Relaxed point defects in Sc2Se3 (Fddd)

Each is one defect in a periodic cell, named by the atoms that it adds and removes. Nearby atoms may have rearranged, and its site needn't be the most stable one. Unless it was free, the lattice is the bulk crystal's, which may come from another functional.

One Se vacancy (Sc24Se35, charge +2), loosely relaxed in r2SCAN+rVV10:
59
Lattice="0 -10.8184 0 0 -5.4092 11.4823 -11.5176 -5.4092 0" pbc="T T T"
Sc -10.75 -14.85 0.73
Sc -6.638 -9.487 0.923
Se -10.441 -12.25 1.045
Se -6.769 -12.186 1.028
Se -2.837 -12.177 0.984
Se -6.698 -6.776 0.978
Se -10.54 -6.66 0.963
Se -2.881 -6.745 0.982
Sc -2.882 -4.054 0.982
Sc -8.599 -6.944 2.794
Sc -4.772 -12.168 2.854
Sc -0.945 -12.172 2.871
Sc -8.602 -11.976 2.939
Se -8.622 -9.46 2.866
Se -4.78 -9.464 2.867
Se -0.814 -9.46 2.868
Sc -4.772 -6.761 2.878
Sc -0.945 -6.745 2.861
Se -4.803 -4.055 2.866
Se -0.948 -4.051 2.866
Se -10.441 -17.489 4.688
Se -6.767 -6.736 4.706
Se -2.838 -6.745 4.749
Se -10.541 -12.259 4.769
Se -2.88 -12.175 4.75
Se -6.698 -12.148 4.754
Sc -6.638 -9.436 4.811
Sc -2.882 -4.048 4.75
Sc -10.753 -14.889 5.006
Sc -8.621 -17.566 6.72
Se -8.695 -14.871 6.697
Se -4.808 -14.852 6.68
Sc -4.788 -12.166 6.707
Se -4.822 -9.467 6.743
Se -8.596 -9.439 6.701
Sc -0.984 -6.731 6.725
Se -0.983 -4.063 6.692
Se -1.002 -9.459 6.793
Sc -10.542 -9.458 8.525
Se -10.545 -17.573 8.607
Se -6.714 -17.573 8.608
Sc -6.733 -14.862 8.571
Sc -2.93 -14.871 8.554
Se -10.586 -12.164 8.608
Se -6.698 -12.164 8.607
Se -2.894 -12.165 8.607
Sc -6.735 -9.467 8.645
Se -2.888 -6.755 8.606
Sc -10.544 -14.87 8.693
Sc -2.93 -9.462 8.662
Se -1 -14.879 10.423
Sc -8.621 -17.586 10.497
Se -8.595 -14.897 10.514
Se -4.821 -14.868 10.474
Sc -4.787 -12.172 10.506
Se -8.694 -9.462 10.52
Se -4.808 -9.484 10.534
Se -0.983 -9.457 10.524
Sc -0.985 -6.791 10.489

One Sc vacancy (Sc23Se36, charge -3), relaxed in r2SCAN+rVV10:
59
Lattice="0 -10.8184 0 0 -5.4092 11.4823 -11.5176 -5.4092 0" pbc="T T T"
Sc -6.748 -9.494 0.9
Sc -2.845 -4.027 0.9
Sc -10.555 -14.873 0.958
Se -10.533 -12.186 0.996
Se -6.753 -12.182 0.988
Se -2.841 -12.158 0.987
Se -6.682 -6.786 0.979
Se -10.577 -6.742 0.998
Se -2.91 -6.736 0.983
Sc -4.795 -12.173 2.824
Se -8.677 -14.883 2.879
Sc -8.633 -12.191 2.89
Sc -0.965 -12.158 2.89
Se -8.611 -9.477 2.876
Se -4.814 -9.473 2.861
Se -0.915 -9.466 2.88
Sc -8.629 -6.76 2.857
Sc -4.798 -6.766 2.893
Sc -0.96 -6.77 2.858
Se -4.776 -4.056 2.861
Se -0.982 -4.054 2.876
Se -6.742 -6.795 4.748
Se -2.851 -6.729 4.743
Se -10.532 -17.572 4.75
Se -10.576 -12.177 4.753
Se -6.679 -12.16 4.752
Se -2.914 -12.183 4.754
Sc -6.705 -9.463 4.781
Sc -2.886 -4.062 4.784
Sc -10.554 -14.875 4.916
Se -8.592 -14.928 6.663
Se -4.767 -14.853 6.733
Sc -4.797 -12.174 6.715
Se -4.828 -9.494 6.735
Se -8.586 -9.446 6.71
Se -0.998 -9.419 6.665
Se -1.004 -4.082 6.714
Sc -8.695 -17.541 6.769
Sc -0.897 -6.806 6.767
Se -10.56 -17.624 8.601
Se -6.722 -17.587 8.612
Sc -6.839 -14.883 8.586
Sc -2.873 -14.881 8.626
Se -6.705 -12.166 8.608
Se -2.887 -12.175 8.607
Se -10.555 -12.123 8.602
Sc -10.55 -9.464 8.602
Sc -6.723 -9.462 8.628
Sc -2.755 -9.459 8.587
Se -2.869 -6.753 8.61
Sc -8.709 -17.53 10.443
Sc -0.886 -6.821 10.444
Se -8.596 -14.904 10.524
Se -4.827 -14.851 10.471
Se -0.947 -14.912 10.517
Sc -4.795 -12.174 10.5
Se -4.767 -9.496 10.472
Se -8.643 -9.439 10.522
Se -0.995 -9.447 10.524

One Sc vacancy (Sc23Se36, charge -2, atomic moments summing to 0.6 μB), loosely relaxed in r2SCAN+rVV10:
59
Lattice="0 -10.8184 0 0 -5.4092 11.4823 -11.5176 -5.4092 0" pbc="T T T"
Sc -6.745 -9.488 0.901
Sc -2.847 -4.031 0.9
Sc -10.556 -14.873 0.966
Se -10.534 -12.186 0.99
Se -6.753 -12.177 0.988
Se -2.843 -12.161 0.987
Se -6.687 -6.78 0.982
Se -10.577 -6.742 0.993
Se -2.906 -6.739 0.988
Sc -4.795 -12.174 2.822
Se -8.66 -14.884 2.877
Sc -8.638 -12.186 2.887
Sc -0.96 -12.164 2.887
Se -8.613 -9.477 2.87
Se -4.817 -9.475 2.859
Se -0.933 -9.468 2.88
Sc -8.633 -6.765 2.854
Sc -4.8 -6.767 2.889
Sc -0.955 -6.767 2.855
Se -4.772 -4.059 2.861
Se -0.981 -4.058 2.872
Se -6.746 -6.783 4.748
Se -2.849 -6.737 4.742
Se -10.53 -17.57 4.75
Se -10.578 -12.173 4.754
Se -6.685 -12.157 4.751
Se -2.908 -12.182 4.753
Sc -6.706 -9.459 4.779
Sc -2.884 -4.062 4.784
Sc -10.553 -14.871 4.879
Se -8.623 -14.937 6.685
Se -4.776 -14.859 6.732
Sc -4.797 -12.176 6.708
Se -8.585 -9.472 6.707
Se -4.818 -9.491 6.734
Se -0.966 -9.413 6.689
Se -1.005 -4.059 6.712
Sc -8.68 -17.577 6.756
Sc -0.912 -6.771 6.753
Se -10.542 -17.62 8.589
Se -6.719 -17.584 8.612
Sc -6.81 -14.881 8.612
Sc -2.876 -14.88 8.627
Se -6.699 -12.163 8.612
Se -2.892 -12.175 8.611
Se -10.573 -12.13 8.589
Sc -10.551 -9.465 8.596
Sc -6.721 -9.46 8.629
Sc -2.784 -9.459 8.616
Se -2.871 -6.754 8.61
Sc -8.694 -17.529 10.455
Se -8.602 -14.898 10.514
Se -4.811 -14.856 10.485
Se -0.939 -14.916 10.512
Sc -4.795 -12.176 10.511
Se -4.784 -9.495 10.485
Se -0.987 -9.454 10.513
Se -8.652 -9.436 10.517
Sc -0.9 -6.823 10.457

One interstitial Se atom (Sc24Se37, charge -2), loosely relaxed in r2SCAN+rVV10:
61
Lattice="0 -10.8184 0 0 -5.4092 11.4823 -11.5176 -5.4092 0" pbc="T T T"
Se -3.205 -12.599 0.892
Se -1.865 -10.172 0.906
Sc -10.828 -14.868 0.985
Se -10.56 -12.182 0.995
Se -6.782 -12.194 0.979
Sc -6.674 -9.506 0.97
Se -2.875 -6.891 1.015
Se -10.565 -6.762 0.976
Se -6.649 -6.823 0.974
Sc -2.815 -4.253 1.001
Sc -1.131 -11.971 2.729
Se -8.675 -14.871 2.802
Sc -8.653 -6.743 2.827
Sc -4.868 -12.319 2.861
Sc -8.656 -12.185 2.888
Se -4.79 -9.553 2.866
Se -8.587 -9.473 2.852
Sc -4.761 -6.833 2.892
Sc -0.892 -6.719 2.946
Se -4.799 -4.191 2.912
Se -0.955 -4.025 2.879
Se -0.867 -9.326 3.401
Se -10.497 -17.543 4.734
Se -2.944 -12.204 4.725
Sc -6.671 -9.473 4.74
Se -6.721 -6.795 4.731
Se -6.72 -12.173 4.78
Se -10.477 -12.121 4.827
Se -2.838 -6.75 4.801
Sc -2.854 -4.074 4.752
Sc -10.361 -14.859 4.863
Se -0.932 -4.099 6.609
Sc -8.607 -17.57 6.672
Se -4.771 -14.847 6.703
Sc -4.798 -12.164 6.698
Se -4.804 -9.483 6.729
Se -8.508 -9.437 6.665
Sc -0.919 -6.771 6.731
Se -8.577 -14.871 6.797
Se -0.866 -9.45 6.809
Sc -2.816 -14.845 8.526
Sc -10.408 -9.539 8.452
Se -6.706 -17.605 8.618
Se -10.471 -17.546 8.552
Sc -6.67 -14.898 8.625
Se -6.687 -12.201 8.623
Se -2.877 -12.147 8.565
Sc -2.832 -9.45 8.614
Se -2.868 -6.719 8.592
Sc -10.525 -14.863 8.689
Se -10.581 -12.167 8.67
Sc -6.69 -9.49 8.666
Se -0.738 -14.552 10.074
Sc -8.645 -17.616 10.497
Se -8.567 -14.914 10.531
Se -4.777 -14.89 10.469
Sc -4.754 -12.213 10.517
Se -4.749 -9.569 10.488
Se -8.66 -9.463 10.495
Se -0.976 -9.373 10.52
Sc -1.081 -6.561 10.609

One interstitial Sc atom (Sc25Se36, charge +3), relaxed in r2SCAN+rVV10:
61
Lattice="0 -10.8184 0 0 -5.4092 11.4823 -11.5176 -5.4092 0" pbc="T T T"
Sc -2.88 -9.461 0.937
Sc -2.878 -4.053 0.909
Sc -10.462 -14.869 0.972
Se -10.527 -12.187 0.98
Se -2.855 -12.154 0.98
Se -6.747 -12.146 0.984
Sc -6.808 -9.464 0.97
Se -6.686 -6.779 0.987
Se -2.899 -6.769 0.982
Se -10.589 -6.736 0.986
Se -4.782 -9.473 2.847
Se -0.976 -9.454 2.842
Sc -8.638 -6.758 2.847
Se -4.769 -4.066 2.824
Se -0.986 -4.043 2.824
Se -8.646 -14.873 2.9
Sc -8.639 -12.167 2.886
Sc -4.866 -12.234 2.897
Sc -0.906 -12.212 2.941
Se -8.624 -9.461 2.899
Sc -4.852 -6.713 2.941
Sc -0.887 -6.693 2.897
Se -2.916 -12.186 4.735
Se -2.838 -6.737 4.733
Se -10.525 -17.548 4.776
Sc -10.527 -14.865 4.825
Se -10.565 -12.18 4.782
Se -6.71 -12.151 4.777
Sc -6.747 -9.466 4.829
Se -6.748 -6.784 4.776
Sc -2.878 -4.052 4.769
Sc -8.636 -17.575 6.731
Se -8.663 -14.878 6.714
Se -4.794 -14.865 6.701
Sc -4.795 -12.164 6.708
Se -8.615 -9.453 6.717
Se -4.826 -9.47 6.712
Se -0.927 -9.452 6.712
Sc -0.963 -6.758 6.71
Se -0.962 -4.058 6.698
Sc -6.759 -14.895 8.545
Sc -2.876 -14.874 8.516
Sc -10.52 -9.448 8.545
Se -10.56 -17.584 8.617
Se -6.712 -17.577 8.616
Sc -10.562 -14.888 8.627
Se -10.551 -12.154 8.603
Se -6.72 -12.188 8.606
Se -2.899 -12.174 8.615
Sc -6.711 -9.455 8.624
Sc -2.877 -9.464 8.566
Se -2.86 -6.753 8.615
Sc -8.635 -17.576 10.506
Se -8.605 -14.879 10.483
Se -4.793 -14.862 10.517
Se -0.963 -14.881 10.522
Sc -4.851 -12.117 10.465
Se -8.67 -9.455 10.479
Se -4.77 -9.459 10.503
Se -0.985 -9.467 10.505
Sc -0.904 -6.808 10.46

Se in place of one Sc atom (Sc23Se37, charge -1), relaxed in r2SCAN+rVV10:
60
Lattice="0 -10.8184 0 0 -5.4092 11.4823 -11.5176 -5.4092 0" pbc="T T T"
Sc -10.546 -14.852 0.944
Sc -6.724 -9.468 0.929
Se -10.509 -12.157 0.978
Se -6.72 -12.168 0.998
Se -2.858 -12.144 1.012
Se -6.673 -6.771 0.979
Se -10.57 -6.708 0.995
Se -2.895 -6.728 0.994
Sc -2.956 -4.023 1.021
Se -8.604 -14.862 2.806
Sc -8.619 -6.762 2.825
Sc -0.926 -6.737 2.848
Sc -8.622 -12.145 2.889
Sc -4.789 -12.147 2.867
Sc -0.951 -12.144 2.899
Se -8.602 -9.457 2.884
Se -4.784 -9.471 2.876
Se -0.891 -9.438 2.874
Sc -4.773 -6.779 2.883
Se -4.823 -4.063 2.921
Se -0.991 -4.033 2.9
Se -10.544 -12.149 4.749
Se -6.702 -6.787 4.729
Se -10.489 -17.537 4.751
Sc -10.403 -14.842 4.766
Se -2.903 -12.196 4.772
Se -6.682 -12.15 4.77
Sc -6.679 -9.467 4.784
Se -2.823 -6.75 4.754
Sc -2.896 -4.062 4.8
Se -1.137 -9.428 6.354
Sc -8.547 -17.507 6.657
Se -8.592 -14.907 6.655
Se -4.776 -14.862 6.739
Sc -4.812 -12.181 6.727
Se -8.585 -9.417 6.711
Sc -0.917 -6.733 6.726
Se -0.998 -4.074 6.718
Se -4.8 -9.499 6.768
Se -0.089 -10.141 8.454
Se -10.459 -17.722 8.564
Se -6.694 -17.571 8.615
Sc -6.822 -14.869 8.596
Sc -2.907 -14.946 8.637
Se -10.591 -12.219 8.591
Se -6.712 -12.154 8.626
Se -2.912 -12.247 8.63
Sc -10.569 -9.639 8.566
Sc -6.71 -9.453 8.624
Se -2.842 -6.828 8.606
Sc -2.768 -9.593 8.678
Sc -8.582 -17.486 10.536
Se -8.586 -14.893 10.536
Se -4.825 -14.864 10.487
Se -0.936 -14.874 10.496
Sc -4.803 -12.189 10.523
Se -4.754 -9.501 10.498
Se -8.684 -9.386 10.464
Sc -0.937 -6.724 10.498
Se -0.952 -9.328 10.807

Se in place of one Sc atom (Sc23Se37, charge -3), relaxed in r2SCAN+rVV10:
60
Lattice="0 -10.8184 0 0 -5.4092 11.4823 -11.5176 -5.4092 0" pbc="T T T"
Sc -2.852 -4.009 0.929
Sc -10.502 -14.881 0.993
Se -10.481 -12.185 1.026
Se -6.715 -12.184 1.048
Se -2.82 -12.139 1.02
Sc -6.724 -9.486 0.953
Se -6.677 -6.774 1.001
Se -10.536 -6.749 1.007
Se -2.891 -6.725 1.005
Se -0.881 -9.452 2.834
Sc -0.919 -6.735 2.85
Sc -4.757 -12.143 2.869
Sc -0.914 -12.139 2.904
Se -8.588 -9.488 2.914
Se -4.781 -9.444 2.9
Sc -8.61 -6.752 2.874
Sc -4.792 -6.724 2.891
Se -4.775 -4.013 2.884
Se -0.96 -4.024 2.897
Se -8.69 -14.893 2.973
Sc -8.614 -12.212 2.956
Se -10.472 -17.622 4.748
Se -2.863 -6.588 4.708
Se -10.571 -12.194 4.795
Se -6.651 -12.164 4.789
Se -2.886 -12.135 4.786
Sc -6.68 -9.468 4.807
Se -6.706 -6.8 4.768
Sc -2.868 -3.977 4.798
Sc -10.65 -14.922 5.075
Se -1.742 -9.017 5.984
Se -8.484 -14.952 6.636
Se -8.562 -9.462 6.742
Sc -8.593 -17.562 6.773
Se -4.729 -14.862 6.768
Sc -4.799 -12.188 6.762
Se -4.869 -9.524 6.809
Sc -0.907 -6.648 6.768
Se -0.982 -3.996 6.753
Se -0.347 -10.419 7.359
Se -6.661 -17.599 8.65
Sc -6.808 -14.897 8.611
Se -10.563 -12.192 8.582
Se -6.708 -12.181 8.648
Sc -10.506 -9.543 8.634
Sc -2.621 -9.501 8.567
Se -2.839 -6.76 8.647
Se -10.41 -17.718 8.701
Sc -2.861 -14.884 8.683
Se -2.924 -12.219 8.679
Sc -6.709 -9.482 8.684
Sc -8.577 -17.536 10.549
Se -4.814 -14.86 10.522
Se -0.894 -14.913 10.541
Sc -4.796 -12.179 10.542
Se -4.703 -9.504 10.462
Sc -0.878 -6.816 10.478
Se -8.562 -14.919 10.561
Se -8.605 -9.456 10.567
Se -0.96 -9.423 10.622

Se in place of one Sc atom (Sc23Se37, charge -2, atomic moments summing to 0.7 μB), relaxed in r2SCAN+rVV10:
60
Lattice="0 -10.8184 0 0 -5.4092 11.4823 -11.5176 -5.4092 0" pbc="T T T"
Sc -6.73 -9.483 0.943
Sc -10.52 -14.879 0.981
Se -10.498 -12.182 1.021
Se -6.723 -12.187 1.038
Se -2.84 -12.141 1.019
Se -10.548 -6.75 1.01
Se -6.677 -6.777 0.992
Se -2.892 -6.732 1.004
Sc -2.871 -4.015 0.968
Se -0.891 -9.465 2.839
Se -8.676 -14.893 2.937
Sc -8.623 -12.197 2.942
Sc -4.771 -12.153 2.868
Sc -0.936 -12.16 2.9
Se -8.601 -9.485 2.901
Se -4.792 -9.46 2.893
Sc -8.619 -6.763 2.871
Sc -0.927 -6.752 2.855
Sc -4.796 -6.744 2.883
Se -4.794 -4.039 2.906
Se -0.965 -4.045 2.912
Se -2.857 -6.674 4.735
Se -10.503 -17.617 4.762
Se -10.578 -12.209 4.8
Se -6.664 -12.167 4.783
Se -2.894 -12.174 4.783
Sc -6.691 -9.474 4.799
Se -6.708 -6.805 4.758
Sc -2.882 -4.025 4.798
Sc -10.588 -14.927 4.976
Se -1.683 -9.154 6.1
Se -8.434 -14.944 6.593
Sc -8.579 -17.569 6.746
Sc -4.801 -12.177 6.748
Se -8.577 -9.467 6.737
Se -0.983 -4.02 6.739
Se -4.726 -14.856 6.772
Se -4.874 -9.506 6.795
Sc -0.916 -6.66 6.771
Se -0.025 -10.132 7.506
Sc -6.785 -14.895 8.62
Se -10.578 -12.206 8.59
Se -6.693 -12.18 8.648
Se -2.866 -12.173 8.629
Sc -10.527 -9.571 8.616
Sc -2.701 -9.468 8.638
Se -2.847 -6.754 8.646
Se -10.441 -17.717 8.657
Se -6.68 -17.601 8.651
Sc -2.855 -14.872 8.677
Sc -6.717 -9.481 8.669
Se -8.572 -14.904 10.54
Se -0.908 -14.901 10.533
Se -4.797 -14.844 10.515
Sc -4.772 -12.164 10.53
Se -4.733 -9.488 10.49
Se -8.634 -9.432 10.538
Sc -0.899 -6.801 10.505
Sc -8.587 -17.514 10.555
Se -0.999 -9.411 10.652

Sc in place of one Se atom (Sc25Se35, charge +3), relaxed in r2SCAN+rVV10:
60
Lattice="0 -10.8184 0 0 -5.4092 11.4823 -11.5176 -5.4092 0" pbc="T T T"
Sc -6.73 -9.462 0.933
Sc -10.625 -14.891 0.958
Se -10.518 -12.221 1.031
Se -6.77 -12.202 1.019
Se -2.876 -12.201 1.003
Se -10.583 -6.738 1.002
Se -6.715 -6.746 0.996
Se -2.92 -6.744 1.013
Sc -6.739 -4.061 0.972
Sc -2.803 -4.064 0.99
Se -8.631 -9.465 2.842
Se -4.841 -9.454 2.849
Sc -0.969 -12.169 2.889
Sc -4.749 -12.106 2.916
Se -0.906 -9.471 2.907
Sc -8.701 -6.822 2.876
Sc -0.962 -6.772 2.874
Se -0.991 -4.062 2.912
Se -4.849 -4.046 2.882
Sc -8.691 -12.084 2.957
Sc -4.761 -6.808 2.954
Se -6.778 -6.747 4.732
Se -10.536 -17.531 4.755
Se -10.579 -12.221 4.781
Se -6.704 -12.155 4.752
Se -2.9 -12.188 4.789
Sc -6.726 -9.451 4.802
Se -2.866 -6.737 4.786
Sc -10.647 -14.882 4.898
Sc -2.857 -4.052 4.852
Sc -8.644 -17.571 6.707
Se -8.669 -14.88 6.711
Se -4.776 -14.866 6.728
Sc -4.816 -12.178 6.723
Se -8.65 -9.453 6.714
Se -4.829 -9.472 6.719
Sc -0.974 -6.758 6.738
Se -0.978 -4.068 6.742
Se -0.971 -9.457 6.751
Sc -6.748 -9.472 8.549
Se -10.563 -17.579 8.614
Se -6.763 -17.584 8.632
Sc -10.558 -14.854 8.645
Sc -6.726 -14.878 8.574
Sc -2.896 -14.883 8.647
Se -10.58 -12.158 8.633
Se -6.706 -12.17 8.634
Se -2.895 -12.157 8.626
Sc -10.589 -9.471 8.585
Sc -2.887 -9.457 8.587
Se -2.878 -6.766 8.638
Sc -8.708 -17.55 10.487
Se -8.62 -14.889 10.508
Se -4.843 -14.881 10.522
Se -0.933 -14.88 10.51
Sc -4.765 -12.219 10.495
Se -8.635 -9.469 10.544
Se -1.008 -9.455 10.496
Sc -0.968 -6.757 10.54
Se -4.847 -9.48 10.555

Sc in place of one Se atom (Sc25Se35, charge +5), loosely relaxed in r2SCAN+rVV10:
60
Lattice="0 -10.8184 0 0 -5.4092 11.4823 -11.5176 -5.4092 0" pbc="T T T"
Sc -10.757 -14.846 0.721
Se -2.889 -12.195 0.925
Sc -6.688 -9.5 0.905
Se -10.608 -6.673 0.891
Se -2.909 -6.746 0.923
Sc -2.892 -4.062 0.888
Se -10.536 -12.22 0.956
Se -6.822 -12.2 1.008
Se -6.722 -6.788 0.957
Sc -8.717 -6.951 2.66
Sc -0.993 -12.171 2.826
Sc -4.769 -12.131 2.774
Sc -8.734 -11.959 2.818
Se -0.912 -9.465 2.798
Sc -4.744 -6.836 2.801
Sc -0.987 -6.758 2.817
Se -0.979 -4.053 2.795
Se -8.645 -9.451 2.875
Se -4.843 -9.484 2.881
Se -4.891 -4.072 2.865
Se -10.473 -17.47 4.62
Se -6.823 -6.709 4.636
Se -10.571 -12.28 4.71
Se -6.749 -12.226 4.708
Se -2.923 -12.185 4.71
Se -2.873 -6.732 4.717
Sc -2.785 -4.048 4.707
Sc -6.699 -9.453 4.824
Sc -10.879 -14.894 4.908
Sc -6.575 -14.89 4.918
Se -8.662 -14.871 6.602
Sc -8.709 -17.611 6.721
Se -4.797 -14.874 6.701
Sc -4.755 -12.096 6.727
Se -8.632 -9.457 6.659
Se -4.861 -9.444 6.69
Sc -1.009 -6.737 6.696
Se -1.013 -4.056 6.679
Se -1.035 -9.465 6.775
Sc -10.568 -9.48 8.51
Se -10.591 -17.563 8.56
Se -6.767 -17.563 8.561
Sc -2.878 -14.877 8.621
Se -10.598 -12.18 8.563
Se -6.719 -12.169 8.557
Se -2.906 -12.171 8.579
Sc -6.767 -9.465 8.635
Sc -2.97 -9.437 8.629
Se -2.934 -6.743 8.562
Sc -10.627 -14.859 8.685
Sc -6.776 -14.861 8.684
Se -1.013 -14.869 10.419
Sc -1.018 -6.78 10.439
Sc -8.664 -17.588 10.463
Se -8.664 -14.884 10.501
Se -4.835 -14.877 10.477
Sc -4.828 -12.165 10.473
Se -8.72 -9.466 10.491
Se -4.841 -9.473 10.517
Se -1.02 -9.459 10.489

Sc in place of one Se atom (Sc25Se35, charge +4, atomic moments summing to 0.4 μB), loosely relaxed in r2SCAN+rVV10:
60
Lattice="0 -10.8184 0 0 -5.4092 11.4823 -11.5176 -5.4092 0" pbc="T T T"
Sc -10.712 -14.876 0.906
Sc -6.7 -9.47 0.916
Sc -6.666 -4.054 0.9
Se -6.788 -12.208 1.048
Se -2.861 -12.195 1.005
Se -10.578 -6.707 0.994
Se -6.719 -6.735 1.003
Se -2.915 -6.742 1.009
Sc -2.784 -4.061 1.011
Se -10.487 -12.236 1.05
Se -8.632 -9.467 2.845
Se -4.83 -9.451 2.843
Sc -0.966 -12.171 2.9
Sc -4.737 -12.1 2.92
Se -0.904 -9.471 2.912
Sc -8.712 -6.888 2.883
Sc -0.965 -6.767 2.878
Se -0.968 -4.062 2.923
Se -4.868 -4.045 2.867
Sc -8.698 -12.032 2.997
Sc -4.751 -6.805 2.954
Se -6.793 -6.741 4.719
Se -10.524 -17.532 4.765
Se -10.583 -12.239 4.805
Se -6.709 -12.151 4.752
Se -2.894 -12.183 4.796
Sc -6.696 -9.444 4.81
Se -2.86 -6.735 4.793
Sc -2.866 -4.049 4.838
Sc -10.693 -14.894 4.941
Sc -8.643 -17.572 6.727
Se -8.692 -14.877 6.709
Se -4.789 -14.866 6.715
Sc -4.817 -12.175 6.723
Se -8.65 -9.458 6.705
Se -4.818 -9.466 6.725
Se -0.992 -4.059 6.721
Se -0.974 -9.461 6.762
Sc -0.983 -6.743 6.756
Sc -10.602 -9.48 8.547
Sc -6.754 -9.473 8.53
Se -10.57 -17.591 8.626
Se -6.749 -17.588 8.634
Sc -6.74 -14.876 8.57
Sc -2.909 -14.889 8.62
Se -10.574 -12.162 8.637
Se -6.706 -12.168 8.637
Se -2.894 -12.157 8.622
Sc -2.869 -9.452 8.587
Se -2.902 -6.765 8.635
Sc -10.553 -14.86 8.677
Sc -8.696 -17.544 10.478
Se -8.612 -14.882 10.532
Se -4.841 -14.888 10.517
Se -0.951 -14.88 10.493
Sc -4.754 -12.232 10.482
Se -4.822 -9.473 10.54
Se -1.003 -9.466 10.516
Sc -0.983 -6.776 10.518
Se -8.646 -9.468 10.555
